Relaxed structures from a DFT study of a Ga vacancy near the interface of Al2O3 on GaN(0001)

They can include metastable forms and reference structures, such as a clean host or a free molecule. Learned potentials proposed many of the starting structures, and made any amorphous part.

A periodic cell (Al52Ga74H4N75O79, charge +2, net moment 1 μB), relaxed in r2SCAN:
284
Lattice="11.4785 0 0 -0.4415 11.47 0 -0.3313 -0.3754 23.6772" pbc="T T T"
N 0.781 10.069 0.047
N 8.72 2.43 0.116
N 2.505 3.983 0.074
N 10.929 4.767 0.116
N 7.834 5.478 0.07
N 0.314 1.661 0.191
N 4.727 6.238 0.185
N 6.941 8.515 0.195
N 3.897 9.34 0.219
N 6.521 0.131 0.268
N 1.667 7.045 0.262
N 10.018 7.82 0.318
N 9.131 10.855 0.311
Ga 5.143 1.456 0.667
Ga 2.139 2.169 0.682
Ga 7.335 3.709 0.666
Ga 4.288 4.439 0.738
Ga 2.53 10.606 0.742
Ga 10.456 2.989 0.756
Ga 1.201 5.219 0.78
Ga 9.558 5.983 0.796
Ga 6.52 6.711 0.793
Ga 3.465 7.544 0.823
Ga 0.323 8.341 0.829
Ga 10.947 11.312 0.797
Ga 8.283 0.709 0.857
Ga 8.653 9.055 0.919
Ga 5.66 9.788 0.866
N 5.176 1.406 2.674
N 2.091 2.167 2.664
N 10.485 2.95 2.717
N 7.381 3.697 2.672
N 4.275 4.452 2.72
N 1.203 5.241 2.73
N 2.531 10.595 2.719
N 10.928 11.344 2.75
N 8.273 0.665 2.792
N 9.593 6 2.753
N 6.458 6.721 2.812
N 3.416 7.531 2.78
N 0.331 8.315 2.772
N 5.657 9.795 2.838
N 8.664 9.044 2.88
Ga 3.417 0.914 3.331
Ga 0.333 1.674 3.346
Ga 5.628 3.187 3.307
Ga 2.508 3.94 3.335
Ga 7.824 5.462 3.341
Ga 6.5 0.158 3.37
Ga 8.714 2.462 3.362
Ga 10.921 4.727 3.368
Ga 4.686 6.212 3.421
Ga 1.636 7.017 3.373
Ga 10.046 7.779 3.387
Ga 3.851 9.331 3.369
Ga 0.782 10.095 3.395
Ga 9.156 10.857 3.4
Ga 6.918 8.459 3.462
N 6.516 0.163 5.331
N 3.425 0.914 5.299
N 0.34 1.685 5.311
N 8.73 2.451 5.328
N 5.622 3.259 5.276
N 2.523 3.968 5.298
N 10.945 4.736 5.33
N 7.991 5.397 5.259
N 1.648 7.024 5.327
N 3.882 9.296 5.329
N 0.784 10.099 5.345
N 10.073 7.808 5.35
N 9.166 10.861 5.359
N 6.931 8.366 5.6
Ga 4.292 4.593 5.82
Ga 5.167 1.47 5.939
Ga 7.387 3.721 5.936
Ga 3.446 7.473 5.879
Ga -0.079 -0.08 5.993
Ga 8.286 0.678 5.976
Ga 2.104 2.189 5.962
Ga 10.504 2.956 5.969
Ga 1.22 5.242 5.968
Ga 9.651 6.031 5.964
Ga 0.369 8.322 5.99
Ga 5.561 9.919 6.027
Ga 2.539 10.612 5.973
Ga 8.856 9.105 6.05
N 6.657 7.187 6.221
N 6.618 7.106 7.532
N 4.344 4.566 7.784
N 3.463 7.593 7.838
N -0.048 -0.065 7.947
N 8.303 0.695 7.925
N 5.177 1.493 7.881
N 2.117 2.225 7.921
N 10.531 2.975 7.931
N 7.416 3.768 7.88
N 1.232 5.28 7.938
N 9.632 6.061 7.908
N 0.375 8.332 7.939
N 5.623 9.96 7.934
N 2.545 10.645 7.915
N 8.831 9.145 7.96
Ga 4.729 6.309 8.437
Ga 8.762 2.472 8.544
Ga 5.635 3.27 8.479
Ga 2.586 4.003 8.515
Ga 7.939 5.48 8.535
Ga 7.033 8.802 8.531
Ga 3.863 9.389 8.545
Ga 6.516 0.282 8.58
Ga 3.431 0.953 8.582
Ga 0.373 1.7 8.633
Ga 10.936 4.759 8.582
Ga 1.694 7.068 8.564
Ga 10.11 7.813 8.622
Ga 0.806 10.107 8.624
Ga 9.237 10.949 8.614
N 4.844 6.363 10.33
N 5.646 3.288 10.396
N 7.016 8.709 10.426
N 6.502 0.289 10.512
N 3.414 0.95 10.529
N 8.755 2.49 10.47
N 2.632 4.013 10.472
N 10.895 4.771 10.542
N 7.828 5.579 10.458
N 1.731 7.053 10.538
N 3.87 9.399 10.469
N 9.238 10.928 10.545
N 0.367 1.668 10.618
N 10.098 7.781 10.551
N 0.818 10.045 10.578
Ga 7.401 3.748 11.039
Ga 4.406 4.591 11.047
Ga 1.249 5.242 11.003
Ga 6.547 6.915 11.056
Ga 3.519 7.613 11.07
Ga 8.809 9.147 11.111
Ga 5.642 9.961 11.066
Ga 8.294 0.711 11.194
Ga 5.154 1.558 11.169
Ga 2.147 2.247 11.201
Ga 10.494 2.955 11.151
Ga 2.552 10.639 11.215
Ga -0.041 -0.164 11.32
Ga 9.565 6.049 11.28
Ga 0.374 8.264 11.271
H 8.322 0.667 12.723
O 1.111 5.057 12.824
O 6.622 7.413 12.807
O 4.794 1.985 12.926
O 7.33 3.407 12.854
O 4.799 4.813 12.873
O 3.921 7.504 12.853
O 9.098 8.984 12.925
O 5.351 10.006 12.87
O 1.849 2.489 13.027
O 10.402 3.023 13.071
O 9.047 6.137 13.111
O -0.226 10.733 13.1
O 2.574 10.842 13.087
O 0.246 7.871 13.156
Al 5.615 3.341 13.736
Al 8.172 7.689 13.673
Al 0.515 3.618 13.794
Al 5.323 8.389 13.805
Al 8.729 2.911 13.884
Al 4.043 6.072 13.908
Al 0.852 6.398 13.946
Al 4.177 10.893 13.942
Al 10.592 9.227 14.087
Al 1.15 11.156 14.329
Al 2.855 2.423 14.514
O 8.661 1.337 14.746
O 2.449 6.215 14.745
O -0.275 5.235 14.818
O 6.982 8.63 14.843
Al 9.351 5.736 14.912
O 5.539 0.487 14.995
O 4.127 3.644 14.969
O 5.109 6.868 15.035
O 4.27 9.421 14.965
O 9.649 7.625 15.088
O 0.429 0.794 15.196
O 3.054 0.758 15.198
O 6.663 2.986 15.203
O 8.984 4.024 15.178
O 0.715 9.626 15.232
O 9.452 10.261 15.222
O 1.373 3.158 15.346
Al 10.154 0.52 15.383
Al 7.03 1.181 15.586
O 7.541 5.95 15.64
Al 7.968 9.651 15.943
Al 6.514 7.326 16.124
Al 7.462 4.23 16.279
Al 4.506 0.851 16.491
Al 2.436 6.515 16.494
Al 0.633 2.008 16.644
Al -0.135 5.099 16.632
O 7.251 11.1 16.556
Al 4.331 3.982 16.712
Al 4.085 9.171 16.66
O 10.326 1.495 16.836
O 0.742 6.574 16.83
O 2.609 8.231 16.839
Al 0.972 9.064 16.888
O 9.742 5.828 16.96
Al 9.618 7.611 17.024
O 7.971 8.276 17.076
O 6.149 1.452 17.198
O 3.805 2.38 17.253
O 5.913 4.536 17.349
O 5.333 8.053 17.346
O 3.206 5.221 17.407
O 10.754 8.908 17.435
O 0.053 3.602 17.516
O 3.982 10.765 17.456
O 8.492 3.827 17.77
Al 9.514 2.447 18.043
Al 7.125 0.36 18.078
O 1.52 1.407 18.13
O 1.545 9.841 18.474
Al 9.049 5.362 18.702
O 8.476 1.17 18.77
Al 3.264 2.307 18.938
O 9.685 7.219 19.007
Al 5.064 7.672 19.06
Al 10.26 9.309 19.116
Al 1.523 -0.031 19.203
Al 5.875 4.63 19.178
O 5.895 10.788 19.259
O -0.642 11.028 19.296
Al 0.298 3.473 19.385
O 2.129 3.675 19.373
Al 2.91 5.322 19.377
O 4.633 6.005 19.421
O 1.644 6.639 19.448
O 3.737 8.805 19.43
O 8.671 10.113 19.394
Al 4.082 10.645 19.364
O 10.543 2.202 19.496
O 10.68 4.955 19.482
O 3.386 0.595 19.605
Al 9.85 0.497 19.694
O 4.795 3.261 19.656
O 7.513 5.201 19.707
Al 1.932 8.442 19.658
Al -0.218 6.669 19.838
Al 7.095 9.683 19.891
O 6.48 8.088 19.956
O 0.097 8.509 20.095
O 1.567 -0.296 21.139
O 0.515 3.608 21.315
O 3.021 5.139 21.312
O 3.967 10.607 21.34
O 9.312 0.615 21.431
O 6.707 2.059 21.353
Al 5.216 2.921 21.527
O 2.029 8.631 21.486
O 3.397 2.274 21.564
O 8.929 3.843 21.593
O 5.783 4.751 21.551
Al 7.575 5.115 21.641
O 10.766 6.317 21.581
Al 3.153 0.444 21.668
O 7.216 9.741 21.669
Al 2.219 3.629 21.847
O 7.998 6.901 21.751
O 4.815 7.626 21.773
O 10.01 9.249 21.771
Al 0.46 9.576 21.764
Al 8.323 2.113 21.9
Al 10.582 4.508 21.898
Al 6.61 8.049 21.904
Al 4.46 5.88 21.989
Al 3.652 8.991 22.026
Al 9.604 7.518 22.162
Al 8.746 10.46 22.159
H -0.042 1.26 22.846
H 6.224 -0.298 22.924
H 1.343 6.707 22.918
N 3.077 0.487 23.656
N 5.242 2.837 23.666

A periodic cell (Al52Ga74H4N75O79, charge +2, net moment 1 μB), relaxed in r2SCAN:
284
Lattice="11.4785 0 0 -0.4415 11.47 0 -0.3313 -0.3754 23.6772" pbc="T T T"
N 5.604 3.228 0.018
N 0.802 10.072 0.048
N 8.754 2.434 0.12
N 2.55 3.998 0.096
N 10.969 4.771 0.123
N 7.881 5.471 0.057
N 0.354 1.665 0.194
N 4.773 6.254 0.208
N 6.969 8.522 0.189
N 3.915 9.35 0.218
N 6.544 0.142 0.261
N 1.708 7.054 0.279
N 10.047 7.814 0.328
N 9.158 10.857 0.305
Ga 5.169 1.466 0.674
Ga 2.175 2.185 0.698
Ga 7.374 3.714 0.67
Ga 2.549 10.618 0.742
Ga 8.31 0.709 0.849
Ga 10.494 2.989 0.752
Ga 4.331 4.461 0.772
Ga 1.24 5.229 0.792
Ga 9.591 5.974 0.803
Ga 6.591 6.71 0.781
Ga 3.505 7.558 0.844
Ga 0.353 8.344 0.835
Ga 10.971 11.317 0.797
Ga 8.68 9.06 0.914
Ga 5.68 9.798 0.852
N 5.202 1.426 2.681
N 2.134 2.205 2.681
N 10.529 2.947 2.71
N 7.433 3.692 2.692
N 1.258 5.253 2.744
N 2.542 10.618 2.717
N 8.299 0.658 2.783
N 4.347 4.514 2.777
N 9.642 5.978 2.773
N 6.608 6.708 2.79
N 3.482 7.542 2.813
N 0.366 8.312 2.782
N 5.669 9.807 2.819
N 10.95 11.352 2.75
N 8.694 9.046 2.871
Ga 3.443 0.934 3.341
Ga 0.375 1.677 3.348
Ga 5.67 3.2 3.322
Ga 6.523 0.165 3.363
Ga 8.767 2.441 3.355
Ga 2.578 3.979 3.364
Ga 10.986 4.712 3.37
Ga 7.914 5.416 3.427
Ga 4.845 6.291 3.379
Ga 1.69 7.027 3.389
Ga 10.071 7.772 3.379
Ga 6.935 8.477 3.437
Ga 3.861 9.364 3.377
Ga 0.797 10.1 3.4
Ga 9.177 10.852 3.403
N 6.523 0.166 5.317
N 3.442 0.966 5.304
N 0.374 1.671 5.312
N 8.778 2.434 5.312
N 5.715 3.275 5.287
N 2.618 4.041 5.33
N 10.985 4.716 5.326
N 1.687 7.04 5.342
N 10.022 7.736 5.334
N 3.82 9.405 5.328
N 0.759 10.089 5.347
N 9.135 10.805 5.359
N 5.022 6.528 5.494
N 6.752 8.32 5.507
Ga 5.208 1.475 5.945
Ga 7.518 3.814 5.855
Ga 9.568 5.921 5.89
Ga 8.288 0.667 5.968
Ga 2.126 2.227 5.973
Ga 10.54 2.935 5.968
Ga 4.405 4.519 5.959
Ga 1.246 5.265 5.996
Ga 3.385 7.666 5.993
Ga 0.326 8.302 5.987
Ga 8.743 9.008 6.011
Ga 5.538 9.919 5.994
Ga 2.499 10.677 5.983
Ga 10.928 11.367 5.993
N 6.209 7.117 6.1
N 6.387 6.954 7.513
N 7.407 3.781 7.817
N 9.576 6.032 7.847
N -0.096 -0.082 7.942
N 8.277 0.689 7.911
N 5.165 1.486 7.882
N 2.086 2.226 7.926
N 10.517 2.962 7.921
N 4.304 4.541 7.867
N 3.373 7.626 7.91
N 0.315 8.327 7.93
N 8.74 9.099 7.923
N 5.583 9.935 7.909
N 2.502 10.664 7.924
N 1.201 5.281 7.955
Ga 4.692 6.335 8.437
Ga 8.738 2.475 8.516
Ga 5.637 3.262 8.483
Ga 2.551 3.995 8.547
Ga 7.85 5.522 8.475
Ga 6.945 8.704 8.471
Ga 6.497 0.253 8.568
Ga 3.409 0.963 8.589
Ga 0.343 1.681 8.632
Ga 10.891 4.753 8.562
Ga 1.632 7.075 8.593
Ga 10.046 7.791 8.577
Ga 3.819 9.411 8.569
Ga 0.764 10.101 8.621
Ga 9.182 10.906 8.585
N 4.789 6.355 10.341
N 8.727 2.485 10.444
N 5.631 3.279 10.396
N 7.785 5.578 10.422
N 6.966 8.676 10.384
N 6.478 0.271 10.499
N 3.389 0.95 10.534
N 2.595 4.002 10.495
N 10.857 4.766 10.525
N 10.056 7.766 10.515
N 3.834 9.402 10.486
N 9.2 10.904 10.52
N 0.337 1.655 10.618
N 1.685 7.048 10.556
N 0.785 10.036 10.575
Ga 7.383 3.749 11.025
Ga 4.377 4.583 11.041
Ga 1.209 5.235 11.003
Ga 6.498 6.896 11.049
Ga 10.463 2.948 11.136
Ga 3.479 7.608 11.076
Ga 8.76 9.123 11.077
Ga 5.617 9.943 11.055
Ga 8.27 0.702 11.169
Ga 5.139 1.548 11.163
Ga 2.116 2.237 11.213
Ga 2.518 10.64 11.22
Ga -0.082 -0.179 11.308
Ga 9.519 6.039 11.25
Ga 0.325 8.257 11.261
H 8.318 0.68 12.7
O 7.32 3.415 12.845
O 1.083 5.05 12.823
O 6.599 7.41 12.797
O 4.8 1.97 12.922
O 4.777 4.804 12.871
O 3.894 7.503 12.86
O 9.075 8.976 12.897
O 5.344 9.999 12.865
O 1.829 2.48 13.042
O 10.382 3.02 13.059
O 9.024 6.132 13.094
O -0.247 10.73 13.091
O 2.559 10.85 13.092
O 0.218 7.87 13.151
Al 5.604 3.337 13.727
Al 8.151 7.684 13.654
Al 0.491 3.613 13.791
Al 5.304 8.382 13.8
Al 8.713 2.909 13.875
Al 4.023 6.066 13.907
Al 0.831 6.396 13.938
Al 4.172 10.889 13.933
Al 10.572 9.222 14.07
Al 1.133 11.161 14.319
Al 2.828 2.429 14.534
O 8.65 1.334 14.739
O 2.426 6.212 14.746
O -0.296 5.238 14.813
O 6.97 8.621 14.837
Al 9.335 5.735 14.896
O 5.527 0.479 14.996
O 4.113 3.641 14.969
O 5.094 6.86 15.033
O 4.256 9.418 14.961
O 9.641 7.621 15.077
O 0.411 0.8 15.18
O 3.033 0.769 15.214
O 6.655 2.985 15.196
O 8.981 4.017 15.173
O 0.708 9.637 15.227
O 9.439 10.251 15.208
Al 10.138 0.511 15.375
O 1.344 3.168 15.358
Al 7.02 1.177 15.579
O 7.533 5.942 15.627
Al 7.958 9.642 15.937
Al 6.505 7.316 16.115
Al 7.465 4.223 16.276
Al 4.497 0.849 16.489
Al 2.419 6.504 16.5
Al 0.617 1.99 16.643
Al -0.156 5.071 16.623
O 7.25 11.096 16.551
Al 4.337 3.984 16.709
Al 4.074 9.164 16.655
O 10.317 1.457 16.846
O 2.59 8.227 16.838
O 0.737 6.52 16.869
Al 0.975 9.1 16.886
O 9.729 5.824 16.96
Al 9.622 7.608 17.014
O 7.971 8.268 17.071
O 6.148 1.449 17.194
O 3.812 2.385 17.257
O 5.921 4.535 17.346
O 5.329 8.051 17.339
O 3.222 5.226 17.409
O 10.763 8.904 17.43
O 0.004 3.573 17.521
O 3.977 10.761 17.453
O 8.496 3.821 17.771
Al 9.536 2.451 18.043
Al 7.135 0.366 18.073
O 1.518 1.407 18.128
O 1.555 9.854 18.477
Al 9.06 5.359 18.7
O 8.482 1.175 18.774
Al 3.28 2.316 18.942
O 9.699 7.219 19.008
Al 5.074 7.674 19.056
Al 10.268 9.301 19.114
Al 1.528 -0.023 19.21
Al 5.89 4.633 19.17
O 5.902 10.793 19.254
O -0.633 11.021 19.306
Al 0.309 3.465 19.39
O 2.139 3.68 19.365
Al 2.926 5.326 19.378
O 4.651 6.006 19.422
O 3.747 8.807 19.429
O 8.68 10.111 19.39
Al 4.087 10.649 19.357
O 10.553 2.196 19.51
O 10.694 4.952 19.489
O 1.665 6.641 19.46
O 3.396 0.606 19.609
Al 9.857 0.493 19.691
O 4.812 3.267 19.662
O 7.527 5.198 19.71
Al 1.943 8.445 19.655
Al -0.201 6.668 19.833
Al 7.102 9.688 19.886
O 6.49 8.091 19.953
O 0.111 8.509 20.091
O 1.58 -0.287 21.147
O 0.545 3.606 21.326
O 3.046 5.141 21.323
O 3.98 10.612 21.338
O 9.325 0.613 21.431
O 6.727 2.071 21.37
Al 5.237 2.934 21.529
O 2.042 8.637 21.486
O 3.423 2.282 21.576
O 8.96 3.843 21.594
O 5.804 4.758 21.566
Al 7.601 5.114 21.638
O 10.791 6.319 21.583
Al 3.172 0.452 21.67
O 7.23 9.745 21.664
O 8.019 6.903 21.75
O 4.832 7.631 21.778
O 10.028 9.244 21.774
Al 0.475 9.579 21.763
Al 8.35 2.116 21.901
Al 2.246 3.637 21.867
Al 10.611 4.511 21.9
Al 6.63 8.052 21.896
Al 4.483 5.886 22.005
Al 3.666 8.994 22.023
Al 9.627 7.513 22.167
Al 8.763 10.457 22.153
H 0.01 1.262 22.849
H 6.242 -0.278 22.916
H 1.39 6.719 22.935
N 3.103 0.499 23.661

A periodic cell (Al52Ga74H4N75O79, charge +2, net moment 1 μB), relaxed in r2SCAN:
284
Lattice="11.4785 0 0 -0.4415 11.47 0 -0.3313 -0.3754 23.6772" pbc="T T T"
N 5.587 3.267 0.015
N 0.795 10.101 0.047
N 8.733 2.494 0.13
N 2.531 4.033 0.103
N 10.943 4.819 0.148
N 7.85 5.531 0.086
N 6.538 0.195 0.239
N 0.336 1.716 0.194
N 4.761 6.288 0.212
N 6.968 8.584 0.162
N 3.909 9.374 0.214
N 1.697 7.083 0.291
N 10.037 7.848 0.333
N 9.153 10.914 0.296
Ga 5.154 1.504 0.663
Ga 2.162 2.215 0.696
Ga 7.345 3.771 0.686
Ga 2.546 10.643 0.739
Ga 8.299 0.763 0.842
Ga 10.475 3.035 0.769
Ga 4.314 4.494 0.775
Ga 1.219 5.262 0.811
Ga 9.56 6.021 0.832
Ga 6.564 6.802 0.787
Ga 0.344 8.376 0.841
Ga 5.677 9.851 0.827
Ga 10.972 11.361 0.785
Ga 3.496 7.587 0.852
Ga 8.677 9.114 0.898
N 5.179 1.464 2.663
N 2.121 2.228 2.678
N 10.504 3.002 2.73
N 7.383 3.788 2.732
N 2.548 10.629 2.714
N 10.972 11.403 2.735
N 8.292 0.739 2.775
N 4.32 4.538 2.775
N 1.214 5.284 2.766
N 9.566 6.035 2.823
N 6.55 6.899 2.793
N 3.475 7.557 2.824
N 0.363 8.338 2.788
N 8.726 9.135 2.837
N 5.661 9.893 2.778
Ga 6.514 0.231 3.348
Ga 3.429 0.948 3.332
Ga 5.63 3.219 3.335
Ga 0.36 1.726 3.351
Ga 8.729 2.528 3.361
Ga 2.543 4.001 3.361
Ga 10.925 4.774 3.399
Ga 7.773 5.566 3.382
Ga 4.841 6.301 3.382
Ga 1.686 7.053 3.404
Ga 10.059 7.831 3.381
Ga 3.883 9.379 3.362
Ga 0.801 10.129 3.394
Ga 9.197 10.941 3.375
Ga 6.975 8.671 3.522
N 6.541 0.197 5.299
N 3.415 0.923 5.297
N 0.343 1.718 5.315
N 8.733 2.524 5.324
N 5.622 3.173 5.3
N 2.534 4.006 5.327
N 10.024 7.831 5.336
N 3.94 9.341 5.316
N 0.8 10.101 5.341
N 9.202 10.928 5.325
N 10.873 4.797 5.361
N 1.73 7.037 5.359
N 7.521 5.64 5.491
N 5.1 6.235 5.489
Ga 8.3 0.71 5.946
Ga 8.699 9.148 5.899
Ga 5.753 9.841 5.861
Ga -0.066 -0.073 5.989
Ga 5.171 1.393 5.952
Ga 2.101 2.193 5.977
Ga 10.505 2.982 5.991
Ga 7.344 3.667 5.987
Ga 4.312 4.401 5.962
Ga 1.204 5.271 6.002
Ga 9.558 6.09 6.008
Ga 3.496 7.597 5.989
Ga 0.356 8.326 5.985
Ga 2.567 10.615 5.97
N 6.417 6.359 6.093
N 6.48 6.614 7.502
N 8.753 9.059 7.848
N 5.646 9.832 7.818
N -0.071 -0.119 7.939
N 8.297 0.645 7.891
N 5.169 1.4 7.889
N 2.09 2.168 7.932
N 10.516 2.934 7.943
N 7.399 3.674 7.907
N 4.291 4.441 7.876
N 9.588 6.003 7.92
N 3.427 7.546 7.899
N 0.341 8.29 7.927
N 2.539 10.597 7.909
N 1.205 5.24 7.96
Ga 4.72 6.23 8.434
Ga 6.99 8.629 8.428
Ga 6.522 0.169 8.53
Ga 5.62 3.171 8.525
Ga 7.852 5.444 8.514
Ga 3.873 9.345 8.521
Ga 3.414 0.899 8.591
Ga 0.345 1.644 8.641
Ga 8.75 2.407 8.557
Ga 2.539 3.938 8.56
Ga 10.9 4.723 8.593
Ga 1.662 7.034 8.58
Ga 10.064 7.773 8.575
Ga 0.794 10.062 8.614
Ga 9.197 10.862 8.558
N 4.806 6.292 10.339
N 6.985 8.605 10.346
N 5.632 3.218 10.428
N 3.859 9.351 10.448
N 6.494 0.206 10.466
N 3.399 0.901 10.535
N 8.742 2.421 10.481
N 2.596 3.954 10.505
N 7.803 5.513 10.457
N 1.702 7.008 10.546
N 10.072 7.731 10.513
N 9.215 10.853 10.495
N 0.346 1.613 10.627
N 10.87 4.724 10.552
N 0.805 9.996 10.567
Ga 7.393 3.69 11.041
Ga 1.222 5.198 11.013
Ga 5.635 9.884 11.033
Ga 4.38 4.528 11.055
Ga 6.513 6.838 11.052
Ga 3.501 7.561 11.054
Ga 8.774 9.077 11.065
Ga 8.279 0.631 11.173
Ga 5.154 1.479 11.163
Ga 2.126 2.187 11.223
Ga 10.476 2.905 11.158
Ga 2.541 10.586 11.21
Ga 9.531 6.003 11.262
Ga 0.343 8.219 11.254
Ga -0.511 11.246 11.297
H 8.296 0.553 12.703
O 1.103 5.03 12.835
O 6.602 7.402 12.787
O 3.903 7.478 12.844
O 5.34 9.983 12.842
O 4.826 1.906 12.926
O 7.328 3.374 12.858
O 4.783 4.769 12.881
O 9.077 8.957 12.888
O 1.836 2.455 13.05
O 10.393 3.002 13.078
O 9.029 6.12 13.105
O 0.226 7.847 13.144
O -0.243 10.707 13.085
O 2.564 10.824 13.081
Al 5.608 3.295 13.731
Al 8.151 7.672 13.652
Al 0.501 3.599 13.8
Al 5.302 8.375 13.79
Al 8.724 2.904 13.892
Al 4.034 6.05 13.901
Al 0.844 6.383 13.941
Al 4.18 10.897 13.921
Al 10.573 9.203 14.067
Al 1.138 11.137 14.312
Al 2.825 2.405 14.547
O 8.658 1.324 14.732
O 2.441 6.202 14.747
O -0.287 5.231 14.82
O 6.971 8.619 14.828
Al 9.343 5.734 14.904
O 4.261 9.417 14.949
O 5.544 0.462 15.004
O 4.119 3.603 14.971
O 5.098 6.855 15.026
O 9.647 7.623 15.075
O 3.049 0.743 15.207
O 0.424 0.779 15.187
O 6.663 2.977 15.205
O 8.985 4.017 15.185
O 0.709 9.614 15.22
O 9.439 10.246 15.198
Al 10.147 0.504 15.373
O 1.35 3.153 15.366
Al 7.031 1.171 15.583
O 7.536 5.945 15.628
Al 7.956 9.645 15.928
Al 6.506 7.319 16.111
Al 7.463 4.226 16.279
Al 4.507 0.844 16.491
Al 2.43 6.508 16.497
Al 0.618 1.989 16.647
Al -0.151 5.086 16.631
Al 4.078 9.171 16.645
O 7.263 11.1 16.557
Al 4.336 3.975 16.707
O 10.32 1.468 16.837
O 2.6 8.23 16.836
O 0.744 6.539 16.857
Al 0.976 9.086 16.883
O 9.734 5.836 16.958
Al 9.619 7.619 17.014
O 7.968 8.274 17.064
O 6.151 1.451 17.195
O 3.811 2.377 17.259
O 5.916 4.538 17.342
O 5.329 8.058 17.334
O 3.218 5.219 17.405
O 10.76 8.916 17.428
O 0.002 3.583 17.523
O 3.978 10.761 17.454
O 8.495 3.837 17.775
Al 9.547 2.472 18.034
Al 7.143 0.378 18.076
O 1.521 1.414 18.128
O 1.55 9.859 18.472
Al 9.053 5.377 18.699
O 8.488 1.198 18.765
Al 3.266 2.325 18.94
O 9.691 7.235 19.003
Al 5.07 7.69 19.052
Al 10.266 9.323 19.108
Al 1.528 -0.016 19.207
Al 5.881 4.65 19.165
O 5.901 10.81 19.253
O -0.636 11.042 19.304
Al 0.299 3.493 19.401
O 2.127 3.693 19.373
Al 2.923 5.336 19.379
O 4.644 6.023 19.413
O 3.744 8.821 19.433
O 8.679 10.134 19.38
Al 4.088 10.662 19.358
O 10.555 2.217 19.51
O 10.688 4.975 19.483
O 1.658 6.654 19.457
O 3.394 0.618 19.61
Al 9.856 0.519 19.692
O 4.798 3.29 19.663
O 7.516 5.22 19.707
Al 1.938 8.457 19.656
Al -0.21 6.688 19.835
O 6.486 8.111 19.947
Al 7.104 9.705 19.875
O 0.102 8.526 20.091
O 1.576 -0.272 21.142
O 0.528 3.641 21.34
O 3.042 5.162 21.324
O 3.974 10.63 21.339
O 9.316 0.652 21.43
O 6.716 2.102 21.371
Al 5.224 2.964 21.531
O 2.034 8.652 21.485
O 3.408 2.306 21.578
O 8.947 3.884 21.606
O 5.796 4.786 21.568
Al 7.588 5.15 21.636
O 10.781 6.346 21.585
O 7.231 9.776 21.649
Al 3.164 0.472 21.667
O 8.014 6.932 21.748
O 4.828 7.652 21.773
O 10.021 9.273 21.776
Al 0.469 9.599 21.763
Al 8.336 2.155 21.908
Al 2.233 3.664 21.873
Al 10.598 4.547 21.925
Al 6.625 8.086 21.886
Al 4.475 5.911 22.012
Al 3.659 9.012 22.02
Al 8.757 10.494 22.146
Al 9.62 7.542 22.171
H -0.017 1.326 22.849
H 6.24 -0.217 22.894
H 1.382 6.742 22.947
N 3.089 0.527 23.658
